Relaxed structures: amorphous SiO2/HfO2 with an oxide layer of 75% Nb and 25% Sm

Each slab has the added oxide between SiO2 below and HfO2 above. Learned potentials melted, quenched and relaxed it. DFT then relaxed only its middle, for up to 12 steps.

A slab (Hf24Nb6O114Si24Sm2), relaxed in r2SCAN:
170
Lattice="10.5 0 0 0 10.5 0 0 0 30" pbc="T T F"
O 7.79 6.24 5.464
O 4.939 6.402 5.516
O 10.41 6.859 5.454
O 6.233 4.165 5.689
O 9.533 4.225 5.795
O 2.525 7.428 5.839
O 0.733 9.463 5.826
O 2.498 0.951 6.004
Si 6.339 5.727 6.019
Si 9.263 5.832 6.047
O 10.414 1.648 6.111
O 7.831 2.153 6.086
O 5.089 1.95 6.248
Si 0.988 7.881 6.175
Si 1.001 0.464 6.452
Si 9.294 2.764 6.52
Si 6.422 2.822 6.557
Si 3.802 6.824 6.631
Si 3.625 1.691 6.916
O 2.949 3.075 7.403
O 6.349 5.993 7.626
O 4.55 7.909 7.596
O 3.467 5.588 7.665
O 9.305 6.053 7.671
O 0.857 7.606 7.777
O 1.061 4.887 8.014
O 0.977 0.293 8.058
O 3.947 0.714 8.149
O 9.174 3.035 8.144
O 6.599 3.22 8.144
O 7.126 8.416 8.101
Si 2.572 4.368 8.277
Si 5.906 7.375 8.331
Si 0.24 6.236 8.407
O 9.079 9.995 8.79
O 6.504 0.295 8.894
Si 7.905 3.385 9.121
Si 7.565 9.588 9.12
Si 5.001 0.728 9.409
Si 0.055 10.431 9.362
O 7.897 4.962 9.685
O 2.868 4.044 9.808
O 5.833 6.881 9.872
O 0.199 6.296 10.012
O 0.857 9.194 10.089
O 5.032 2.168 10.156
O 7.757 2.498 10.425
O 10.179 0.975 10.503
Si 6.798 5.738 10.579
O 4.589 10.205 10.603
O 7.523 9.247 10.714
O 5.882 4.583 11.206
Si 2.528 3.812 11.373
Si 5.347 3.077 11.452
O 1.546 2.553 11.556
Si 0.585 6.108 11.566
Si 1.363 8.97 11.604
O 7.461 6.719 11.737
O 2.943 8.578 11.702
O 1.944 5.261 11.842
Sm 8.418 1.051 11.864
Si 7.153 8.296 12.004
Si 4.27 9.446 12
O 3.903 3.438 12.152
O 0.634 7.614 12.199
O 9.966 5.178 12.296
O 5.599 8.576 12.387
O 1.062 10.333 12.424
Si 0.928 1.485 12.641
O 6.176 2.314 12.658
O 9.957 1.935 13.095
O 8.183 8.983 13.069
O 3.922 10.379 13.282
O 7.372 4.287 13.846
O 1.95 1.634 13.914
Nb 9.063 5 13.936
O 8.832 6.756 14.292
Si 3.259 0.853 14.402
Nb 5.887 3.134 14.512
O 4.413 1.97 14.677
Nb 9.003 8.661 14.868
O 0.176 9.42 15.149
O 8.385 0.051 15.21
O 4.931 4.571 15.271
O 9.901 4.359 15.434
O 2.824 0.16 15.843
O 7.433 8.448 15.943
O 6.84 2.616 15.995
O 2.141 4.121 16.056
O 5.557 0.071 16.213
O 9.714 7.485 16.579
Nb 7.282 10.375 16.728
O 0.355 1.832 16.791
Nb 3.785 4.153 16.786
Hf 0.78 10.441 16.797
Hf 0.409 3.721 17.092
O 4.114 2.451 17.319
Hf 4.062 0.366 17.566
O 6.548 5.128 17.784
Sm 7.623 7.111 17.781
O 1.528 8.792 17.829
O 8.026 1.252 17.867
O 0.944 5.616 17.934
Hf 7.203 3.179 17.963
Nb 0.26 7.354 18.123
O 9.791 10.024 18.107
O 9.078 3.973 18.204
O 3.775 5.365 18.23
O 7.087 9.249 18.303
O 4.079 9.064 18.504
O 2.253 0.585 18.621
O 1.752 3.379 18.885
O 5.475 0.703 18.999
O 5.609 3.37 19.218
O 9.342 7.184 19.233
Hf 8.985 0.567 19.64
O 6.029 7.261 19.563
Hf 2.12 5.265 19.72
Hf 5.576 5.345 19.701
O 1.71 7.246 19.791
Hf 2.298 9.151 19.819
Hf 5.689 9.19 19.887
O 7.725 2.356 20.001
O 10.229 2.126 20.097
Hf 1.816 1.796 20.196
Hf 9.152 3.893 20.284
Hf 5.625 1.913 20.57
O 7.404 4.945 20.628
O 0.721 10.328 20.575
O 3.701 2.103 20.697
O 0.366 4.872 20.693
O 3.859 5.152 20.73
O 7.302 10.341 20.694
O 3.927 9.879 20.788
O 2.135 3.537 22.328
O 5.633 3.535 22.328
O 9.134 3.536 22.329
O 2.132 8.786 22.329
O 5.634 8.786 22.331
O 9.134 8.786 22.331
O 2.135 0.811 22.524
O 5.637 0.81 22.524
O 9.134 0.81 22.529
O 2.138 6.061 22.521
O 5.634 6.061 22.525
O 9.135 6.059 22.528
Hf 0.386 4.947 22.812
Hf 3.885 4.947 22.813
Hf 7.383 4.947 22.813
Hf 0.385 10.197 22.816
Hf 3.885 10.198 22.813
Hf 7.384 10.197 22.818
Hf 2.136 2.283 23.911
Hf 5.635 2.282 23.912
Hf 9.135 2.282 23.913
Hf 2.136 7.531 23.912
Hf 5.634 7.532 23.914
Hf 9.136 7.532 23.914
O 0.386 1.134 24.338
O 3.886 1.135 24.338
O 7.384 1.135 24.343
O 0.386 3.573 24.282
O 3.885 3.575 24.285
O 7.381 3.574 24.284
O 0.388 6.382 24.337
O 3.886 6.384 24.34
O 7.383 6.385 24.338
O 0.385 8.822 24.286
O 3.881 8.825 24.283
O 7.384 8.824 24.289

A slab (Hf24Nb6O114Si24Sm2), relaxed in r2SCAN:
170
Lattice="10.5 0 0 0 10.5 0 0 0 30" pbc="T T F"
O 7.074 5.351 5.424
O 8.519 3.264 5.495
O 4.987 6.878 5.584
O 9.658 9.838 5.615
O 0.181 1.954 5.763
O 0.359 4.674 5.775
O 10.15 7.222 5.786
O 5.812 2.971 5.862
O 3.707 4.437 5.898
O 2.232 6.563 5.854
O 7.643 7.976 5.864
Si 7.146 3.866 6.092
Si 6.57 6.749 6.074
Si 9.993 3.36 6.186
Si 3.713 6.039 6.246
Si 9.18 8.419 6.291
Si 0.029 0.477 6.415
Si 0.732 6.16 6.355
O 3.584 1.677 6.507
Si 4.358 3.107 6.596
O 1.559 10.446 6.623
Si 2.772 0.63 7.465
O 7.267 3.893 7.717
O 6.54 6.491 7.662
O 9.819 3.483 7.798
O 9.779 0.637 7.859
O 3.912 6.239 7.85
O 9.44 8.628 7.91
O 0.684 6.24 7.985
O 3.672 9.899 8.067
O 4.418 3.445 8.166
O 2.139 1.494 8.693
Si 8.556 4.02 8.672
Si 5.299 6.483 8.674
Si 9.726 9.904 8.935
O 8.817 5.601 8.995
O 5.221 7.979 9.274
Si 10.303 6.14 9.356
Si 4.153 9.162 9.408
Si 4.384 3.951 9.676
O 5.356 5.276 9.753
O 8.454 9.867 9.949
O 0.518 10.334 9.863
O 8.357 3.205 10.019
O 2.84 4.325 9.957
Si 1.495 1.117 10.144
O 2.795 8.595 10.138
O 10.204 7.491 10.275
O 0.443 5.079 10.388
O 4.818 10.211 10.453
O 0.981 2.539 10.741
O 4.766 2.79 10.739
Si 1.553 4.052 10.888
O 2.529 0.633 11.304
Si 8.556 10.201 11.547
Si 8.413 2.817 11.588
O 3.534 6.652 11.618
O 8.896 1.264 11.666
Si 2.763 8.053 11.652
Si 3.975 0.104 11.77
Si 10.27 7.83 11.879
O 9.847 9.357 12.112
O 6.893 2.878 12.18
Si 5.291 2.853 12.326
O 1.339 7.789 12.33
O 2.098 4.482 12.397
O 4.798 4.567 12.449
O 9.367 3.611 12.569
Si 3.413 5.411 12.639
O 3.652 9.137 12.599
O 7.425 9.817 12.608
O 4.789 1.173 12.653
O 9.363 6.854 12.806
O 5.068 2.982 14.064
O 3.628 6.066 14.129
O 7.473 4.794 14.284
O 6.109 6.973 14.411
Nb 8.64 6.282 14.509
Hf 8.045 10.202 14.541
Hf 5.481 4.98 14.598
O 7.079 1.417 14.657
Sm 8.965 2.864 14.658
Hf 4.594 8.085 14.745
O 9.753 0.661 14.823
O 5.603 9.778 14.84
O 3.191 0.742 14.992
Nb 5.016 1.173 14.969
O 10.023 5.271 15.111
O 8.655 8.217 15.115
O 0.268 2.984 16.122
O 2.814 3.871 16.145
Sm 1.307 0.949 16.229
O 1.296 6.629 16.43
Nb 1.164 4.591 16.511
O 5.5 4.623 16.472
O 7.909 6.348 16.453
O 4.263 7.72 16.601
O 7.783 10.095 16.645
O 5.095 1.862 16.651
O 7.929 2.992 16.788
Nb 8.157 8.266 17.108
O 1.598 9.394 17.14
Hf 7.323 4.741 17.591
Hf 4.025 3.279 17.807
Nb 1.143 7.815 17.82
Hf 7.607 1.453 17.979
O 6.629 8.078 17.989
O 9.755 8.013 18.145
O 2.567 1.717 18.164
O 1.282 4.601 18.314
O 3.8 5.26 18.332
O 9.379 0.578 18.384
O 9.068 4.957 18.507
Hf 4.737 7.104 18.459
O 6.013 0.383 18.698
O 5.949 3.252 18.749
O 6.245 5.819 18.978
O 2.449 7.256 19.093
O 8.301 2.493 19.674
O 5.006 8.49 19.927
O 3.394 3.372 19.973
Hf 2.457 5.284 19.994
Hf 2.246 1.641 20.196
O 0.4 2.612 20.188
Hf 9.496 4.205 20.221
Hf 9.523 0.954 20.3
Nb 5.72 10.125 20.308
Hf 5.805 4.437 20.384
O 0.846 0.203 20.745
O 7.626 0.026 20.805
O 4.085 0.51 20.757
O 0.605 5.353 20.79
O 4.268 5.667 20.846
O 7.663 4.867 20.902
O 2.393 1.703 22.468
O 5.898 1.7 22.467
O 9.396 1.703 22.471
O 2.393 6.954 22.469
O 5.898 6.95 22.465
O 9.399 6.951 22.465
O 2.397 4.424 22.664
O 5.896 4.423 22.657
O 9.397 4.423 22.666
O 2.396 9.676 22.666
O 5.897 9.672 22.66
O 9.396 9.674 22.661
Hf 4.147 0.288 22.95
Hf 4.147 5.538 22.949
Hf 7.647 5.537 22.947
Hf 0.645 0.29 22.953
Hf 7.647 0.29 22.951
Hf 0.647 5.54 22.953
Hf 2.396 2.952 24.053
Hf 5.896 2.952 24.05
Hf 9.396 2.952 24.057
Hf 2.395 8.202 24.054
Hf 5.897 8.2 24.05
Hf 9.396 8.201 24.051
O 0.646 1.657 24.428
O 4.146 1.655 24.422
O 7.647 1.657 24.427
O 0.644 6.907 24.427
O 4.148 6.905 24.423
O 7.647 6.906 24.42
O 0.647 4.1 24.48
O 4.147 4.097 24.476
O 7.643 4.1 24.477
O 0.643 9.35 24.478
O 4.147 9.347 24.477
O 7.645 9.348 24.478

A slab (Hf24Nb6O114Si24Sm2), relaxed in r2SCAN:
170
Lattice="10.5 0 0 0 10.5 0 0 0 30" pbc="T T F"
O 1.726 0.815 5.436
O 8.563 4.352 5.49
O 4.494 1.259 5.635
O 8.873 7.211 5.569
O 9.904 9.843 5.557
O 7.326 1.817 5.76
O 9.898 2.016 5.794
O 2.766 3.223 5.817
O 5.592 3.574 6.041
Si 0.227 0.651 6.098
Si 2.967 1.622 6.128
Si 8.208 5.837 6.146
O 6.58 5.995 6.098
Si 8.563 2.838 6.176
Si 5.797 2.002 6.303
O 1.761 5.754 6.322
Si 9.53 8.482 6.385
Si 2.728 4.519 6.771
Si 5.654 4.928 6.907
O 0.451 7.987 6.939
O 4.114 5.325 7.032
Si 1.43 6.865 7.473
O 8.553 8.902 7.598
O 0.432 0.506 7.714
O 2.876 1.287 7.723
O 8.64 5.703 7.717
O 8.455 3.114 7.789
O 5.712 1.647 7.874
O 2.737 7.598 8.103
O 2.188 3.916 8.186
O 6.353 4.644 8.353
Si 7.969 4.474 8.563
Si 1.719 0.686 8.698
O 0.811 6.047 8.725
O 6.681 10.021 9.016
Si 8.082 9.222 9.096
Si 5.923 0.946 9.31
O 2.285 9.749 9.259
Si 1.57 4.803 9.359
Si 3.136 8.377 9.469
O 4.736 7.884 9.573
O 7.796 7.836 9.912
O 1.897 1.638 10.004
O 9.158 10.054 10.012
O 4.479 0.847 10.103
O 8.402 4.497 10.094
O 2.862 5.381 10.113
O 6.821 1.868 10.292
O 0.65 3.995 10.371
Si 3.302 1.663 10.884
O 3.022 8.03 11.121
O 3.795 3.194 11.236
Si 4.576 7.413 11.168
Si 3.36 4.758 11.506
Si 7.508 7.698 11.509
Si 8.32 4.703 11.702
Si 9.21 10.174 11.651
Si 7.101 1.92 11.9
O 4.492 5.883 11.854
O 5.938 7.991 11.859
Si 0.652 3.966 11.995
O 7.74 6.176 11.983
O 0.25 10.353 12.144
O 8.402 0.979 12.165
O 8.467 8.82 12.221
O 2.799 0.948 12.283
O 7.431 3.471 12.281
O 0.603 2.443 12.449
O 9.782 4.694 12.419
O 2.044 4.691 12.496
O 5.85 1.306 12.723
Si 1.214 0.993 12.803
O 4.713 9.32 13.807
Nb 4.988 0.518 14.306
O 1.247 0.917 14.396
O 7.897 7.079 14.857
O 5.962 2.327 15.184
Sm 5.906 8.015 15.457
O 3.549 0.792 15.594
O 2.296 3.476 15.583
O 1.873 7.806 15.773
O 5.905 10.292 15.772
Nb 1.76 1.829 16.018
O 10.348 5.381 16.202
O 4.532 6.201 16.159
Nb 8.822 6.532 16.348
O 8.215 3.939 16.359
O 8.282 1.007 16.517
Nb 7.092 2.452 16.581
Sm 2.22 5.63 16.57
O 0.043 2.385 16.67
O 9.656 8.107 16.813
O 0.603 10.466 16.832
O 6.915 6.736 17.145
Nb 1.096 8.616 17.166
Hf 4.462 0.172 17.442
Nb 5.48 5.659 17.73
O 2.737 1.723 17.817
O 6.013 3.906 17.837
Hf 9.855 3.923 17.77
O 5.637 9.034 17.892
O 2.856 9.336 17.943
Hf 9.613 0.717 17.962
O 5.912 1.482 18.002
O 1.216 7.014 18.221
O 8.826 5.711 18.284
O 1.289 4.421 18.361
O 3.72 5.857 18.639
O 8.352 2.524 18.701
O 8.323 9.856 18.938
O 0.219 2.224 19.176
O 0.577 9.53 19.29
O 4.425 0.125 19.556
Hf 2.297 2.656 19.57
O 6.032 6.033 19.621
Hf 6.031 2.537 19.775
Hf 6.187 9.489 19.754
O 4.22 3.146 19.874
Hf 0.871 5.945 19.924
Hf 2.72 9.523 19.95
Hf 8.13 5.995 20.104
O 9.819 4.572 20.253
O 9.79 7.212 20.346
O 4.533 8.223 20.346
Hf 4.188 6.337 20.517
Hf 9.477 9.271 20.464
Hf 9.256 2.586 20.575
O 2.157 0.869 20.662
O 6.793 0.855 20.653
O 7.34 4.012 20.681
O 2.132 4.499 20.735
O 2.175 7.501 20.681
O 7.411 7.975 20.676
O 9.48 0.709 20.964
O 0.503 2.525 22.31
O 5.752 2.526 22.316
O 0.501 6.027 22.311
O 5.75 6.028 22.316
O 0.5 9.525 22.311
O 5.749 9.526 22.317
O 3.031 2.526 22.51
O 8.28 2.527 22.513
O 3.029 6.026 22.51
O 8.278 6.029 22.514
O 3.028 9.527 22.511
O 8.277 9.527 22.514
Hf 1.917 0.777 22.794
Hf 7.167 0.777 22.802
Hf 1.918 4.275 22.795
Hf 7.168 4.277 22.8
Hf 1.916 7.776 22.795
Hf 7.165 7.778 22.803
Hf 4.503 2.525 23.9
Hf 9.755 2.526 23.898
Hf 4.501 6.025 23.9
Hf 9.754 6.027 23.898
Hf 4.5 9.526 23.901
Hf 9.754 9.526 23.898
O 0.548 0.777 24.266
O 3.356 0.777 24.323
O 5.797 0.776 24.273
O 8.608 0.777 24.326
O 0.549 4.274 24.265
O 3.357 4.276 24.324
O 5.798 4.276 24.27
O 8.61 4.279 24.326
O 0.549 7.777 24.268
O 3.356 7.776 24.322
O 5.796 7.776 24.275
O 8.609 7.778 24.327

A slab (Hf24Nb6O114Si24Sm2), relaxed in r2SCAN:
170
Lattice="10.5 0 0 0 10.5 0 0 0 29" pbc="T T F"
O 9.453 1.031 5.037
O 2.692 1.472 5.05
O 0.976 9.902 5.029
O 9.105 8.671 5.236
O 3.424 9.337 5.223
O 3.265 4.152 5.272
O 4.354 6.725 5.296
O 8.498 3.562 5.419
Si 9.963 10.041 5.549
Si 2.359 10.477 5.644
O 0.69 3.065 5.668
O 5.934 4.643 5.707
Si 9.647 2.476 5.832
Si 2.338 2.895 5.8
O 8.193 6.123 5.763
Si 4.397 5.188 5.91
Si 4.208 8.184 6.043
Si 7.524 4.675 6.147
O 5.645 8.907 6.321
Si 8.807 7.499 6.369
O 10.143 7.243 7.232
O 9.979 10.101 7.171
O 2.252 0.192 7.277
O 9.347 2.107 7.395
O 2.799 2.696 7.357
O 3.351 7.867 7.396
O 7.481 0.161 7.523
O 3.961 5.355 7.479
O 7.769 8.031 7.476
Si 6.704 9.219 7.506
O 7.533 4.379 7.734
Si 9.003 0.622 7.953
Si 2.952 1.328 8.221
Si 3.072 6.487 8.231
O 1.5 6.109 8.364
O 4.458 0.77 8.485
Si 0.292 7.14 8.733
O 5.893 9.072 8.879
Si 7.475 4.11 9.318
O 0.675 8.546 9.361
O 8.843 0.666 9.562
O 6.913 2.618 9.607
O 3.795 6.739 9.617
Si 5.128 10.264 9.626
O 2.22 1.611 9.665
O 8.965 3.983 9.903
O 10.028 6.288 9.911
O 6.595 5.224 10.113
Si 7.58 1.364 10.388
O 0.944 3.983 10.55
O 3.963 9.455 10.456
O 6.246 0.443 10.596
Si 10.059 4.868 10.673
Si 3.883 7.785 10.834
Si 1.648 2.577 10.901
Sm 1.389 9.582 11.152
Si 5.778 5.705 11.428
O 5.315 7.274 11.429
O 0.537 1.5 11.451
O 2.525 7.767 11.615
O 4.509 4.748 11.699
O 8.345 1.738 11.772
O 2.832 2.792 11.965
O 9.613 5.046 12.216
Si 9.742 1.188 12.416
O 9.71 10.058 12.563
Si 3.864 3.753 12.813
O 6.733 5.661 12.767
O 7.694 8.423 13.103
O 2.006 9.771 13.336
O 5.07 2.855 13.429
Si 9.527 4.879 13.838
O 10.097 1.739 13.869
O 3.148 4.557 14.012
Nb 6.908 7.05 14.033
O 1.882 7.213 14.132
O 5.126 7.829 14.129
O 7.521 0.647 14.227
O 0.544 4.689 14.332
O 8.57 3.695 14.384
Si 1.5 8.778 14.436
Nb 8.71 9.66 14.365
O 8.83 6.218 14.534
O 4.782 0.212 14.809
Hf 5.896 1.845 14.867
O 10.476 8.804 14.939
Nb 2.018 5.691 15.164
Nb 4.271 9.04 15.272
Nb 9.078 2.134 15.508
O 7.888 8.387 15.54
O 6.58 6.113 15.842
O 2.388 9.11 15.817
O 9.317 0.217 15.988
O 3.574 6.236 16.204
O 7.355 2.287 16.255
O 4.863 2.551 16.503
O 0.67 6.118 16.485
Hf 8.45 6.623 16.646
O 10.298 2.696 16.739
O 5.263 8.703 16.716
Sm 0.458 9.523 17.39
Hf 5.178 6.21 17.462
O 8.957 5.124 17.867
O 4.444 0.434 18.139
O 1.802 0.8 18.129
O 7.028 7.332 18.098
O 9.513 7.776 18.088
Nb 5.657 2.365 18.155
O 6.492 4.073 18.258
O 6.851 0.788 18.359
O 1.616 7.752 18.382
O 1.335 4.177 18.503
Hf 0.472 6.071 18.541
Hf 0.468 2.241 18.581
O 4.138 5.041 18.652
Hf 5.629 9.434 18.682
O 9.81 0.423 18.816
O 4.539 7.619 18.761
O 4.238 2.536 19.502
Hf 8.065 4.346 19.649
Hf 3.102 0.684 19.701
O 9.373 2.756 19.704
Hf 8.223 0.952 19.834
Hf 2.897 4.16 19.797
Hf 8.225 7.493 19.771
Hf 2.909 7.928 19.864
O 9.598 6.016 20.092
O 7.289 9.424 20.12
O 4.351 9.569 20.212
O 1.774 2.365 20.274
O 6.955 2.547 20.276
O 1.961 6.031 20.257
O 6.989 5.993 20.317
O 1.796 9.585 20.298
O 2.961 0.76 21.93
O 8.212 0.759 21.932
O 2.961 4.254 21.928
O 8.21 4.256 21.933
O 2.959 7.759 21.926
O 8.208 7.757 21.931
O 0.433 0.763 22.126
O 5.683 0.755 22.12
O 0.431 4.258 22.124
O 5.682 4.252 22.125
O 0.431 7.759 22.126
O 5.681 7.753 22.122
Hf 1.55 2.51 22.414
Hf 6.801 2.504 22.413
Hf 1.545 6.008 22.41
Hf 6.796 6.004 22.414
Hf 1.547 9.51 22.412
Hf 6.798 9.505 22.413
Hf 4.215 0.754 23.514
Hf 9.464 0.759 23.517
Hf 4.212 4.252 23.514
Hf 9.463 4.256 23.517
Hf 4.21 7.753 23.511
Hf 9.46 7.757 23.516
O 0.112 2.51 23.943
O 2.92 2.508 23.89
O 5.362 2.501 23.939
O 8.169 2.507 23.89
O 0.108 6.006 23.939
O 2.916 6.009 23.881
O 5.357 6.002 23.937
O 8.165 6.01 23.888
O 0.108 9.509 23.938
O 2.917 9.505 23.885
O 5.359 9.504 23.935
O 8.166 9.508 23.888

A slab (Hf24Nb6O114Si24Sm2), relaxed in r2SCAN:
170
Lattice="10.5 0 0 0 10.5 0 0 0 30" pbc="T T F"
O 9.097 1.572 5.368
O 8.231 4.339 5.457
O 7.171 6.848 5.458
O 8.261 9.441 5.514
O 0.413 10.182 5.758
Si 9.341 0.075 6.019
O 5.529 4.785 6.129
Si 7.1 5.345 6.139
Si 7.196 8.347 6.146
O 3.192 10.084 6.109
Si 8.939 3.014 6.16
O 5.653 8.899 6.164
O 5.599 0.946 6.343
O 2.897 3.779 6.582
O 10.487 3.394 6.671
Si 4.717 10.113 6.729
Si 1.708 10.411 6.741
O 1.726 1.472 7.18
O 7.702 2.66 7.184
Si 1.526 3.075 7.245
Si 4.393 4.19 7.187
Si 6.295 1.896 7.481
O 9.164 0.213 7.637
O 7.541 5.536 7.698
O 7.702 8.119 7.676
O 5.116 2.912 7.883
O 1.435 9.415 7.998
O 4.487 10.1 8.338
O 4.138 5.215 8.42
Si 7.386 6.855 8.642
O 6.744 0.899 8.672
O 1.603 3.578 8.778
Si 8.28 0.438 8.958
O 5.848 6.997 9.141
Si 1.667 9.287 9.645
Si 4.712 5.976 9.691
O 8.235 9.525 9.809
O 8.391 6.679 9.888
Si 4.539 10.154 9.919
O 9.956 4.612 9.999
O 8.736 1.511 10.152
Si 0.922 3.992 10.172
O 1.221 7.794 10.178
O 3.156 9.414 10.261
O 0.947 0.046 10.398
O 4.502 1.197 10.396
O 3.642 6.84 10.526
O 5.137 4.73 10.557
O 5.763 9.418 10.623
O 7.517 4.324 10.797
Si 8.736 5.339 10.759
O 1.773 5.149 10.93
O 0.899 2.626 10.994
Si 2.121 6.741 11.069
Si 7.302 9.281 11.118
Si 1.261 1.156 11.549
Si 8.033 1.655 11.641
O 6.552 2.342 11.637
Si 6.062 3.948 11.602
Si 4.381 1.611 11.955
O 7.662 0.105 12.097
O 2.744 1.353 12.214
O 7.288 8.111 12.201
O 4.518 3.203 12.306
O 9.046 5.728 12.339
O 1.972 6.987 12.668
O 0.338 0.886 12.833
O 8.849 2.408 12.826
O 6.213 5.045 12.87
O 4.942 0.522 13.022
O 2.423 9.447 13.378
Si 10.251 2.168 13.681
O 0.714 3.441 13.746
Nb 7.681 5.823 13.67
Sm 2.907 3.945 13.839
Si 1.723 8.084 13.883
Sm 6.532 9.465 13.964
O 0.169 8.314 14.232
Nb 3.393 0.243 14.456
O 3.449 2.066 14.783
O 7.554 7.376 14.753
O 7.77 4.663 15.041
O 4.086 5.457 15.018
O 10.085 1.582 15.202
O 2.461 7.553 15.232
O 4.66 9.733 15.226
O 8.237 9.908 15.282
Hf 9.334 7.996 15.647
O 1.898 0.143 15.836
O 7.499 2.089 16.05
O 10.042 6.209 16.081
Nb 3.591 6.564 16.429
Nb 0.789 1.324 16.687
O 1.286 3.097 16.675
Nb 7.875 0.516 16.841
Hf 6.968 3.992 16.857
O 5.41 2.923 17.193
Hf 0.387 4.831 17.217
O 2.302 5.577 17.302
O 5.459 5.628 17.324
O 6.374 10.005 17.341
O 9.309 8.704 17.449
O 4.152 8.027 17.553
O 9.688 0.714 17.664
O 8.96 4.104 17.67
O 1.46 0.493 18.538
O 7.294 1.403 18.649
O 1.132 7.894 18.724
Hf 5.194 9.249 18.811
O 6.361 7.54 18.914
Hf 0.017 9.486 18.851
O 6.853 4.256 19.018
Hf 5.46 2.398 19.083
O 4.269 0.819 19.155
O 0.518 4.38 19.179
Nb 5.396 5.717 19.261
O 4.231 3.951 19.621
Hf 8.942 4.252 19.714
O 3.656 6.284 19.817
O 8.921 6.218 20.067
O 8.957 9.514 20.124
O 3.634 9.177 20.163
Hf 2.564 0.545 20.254
Hf 2.306 4.349 20.305
Hf 2.261 7.703 20.31
Hf 7.742 7.766 20.387
Hf 7.977 0.923 20.462
O 9.218 2.435 20.499
O 1.869 2.439 20.691
O 6.435 9.529 20.652
O 1.157 9.55 20.778
O 6.381 2.191 20.884
O 1.323 5.992 20.935
O 6.324 6.12 20.867
O 2.415 0.725 22.467
O 7.667 0.732 22.474
O 2.417 4.228 22.468
O 7.667 4.222 22.474
O 2.416 7.726 22.472
O 7.666 7.726 22.473
O 5.139 0.728 22.663
O 10.388 0.726 22.663
O 5.139 4.226 22.666
O 10.389 4.228 22.665
O 5.14 7.726 22.667
O 10.388 7.727 22.666
Hf 1.003 2.477 22.949
Hf 6.256 2.477 22.959
Hf 1.004 5.978 22.955
Hf 6.253 5.976 22.956
Hf 1.004 9.477 22.953
Hf 6.253 9.478 22.954
Hf 3.667 0.725 24.052
Hf 8.919 0.726 24.057
Hf 3.667 4.224 24.055
Hf 8.919 4.225 24.058
Hf 3.668 7.725 24.056
Hf 8.918 7.726 24.057
O 2.373 2.477 24.422
O 7.624 2.479 24.437
O 2.373 5.977 24.43
O 7.624 5.978 24.429
O 2.373 9.48 24.427
O 7.624 9.48 24.427
O 4.814 2.474 24.481
O 10.067 2.475 24.478
O 4.815 5.975 24.481
O 10.065 5.976 24.48
O 4.814 9.476 24.478
O 10.065 9.477 24.481
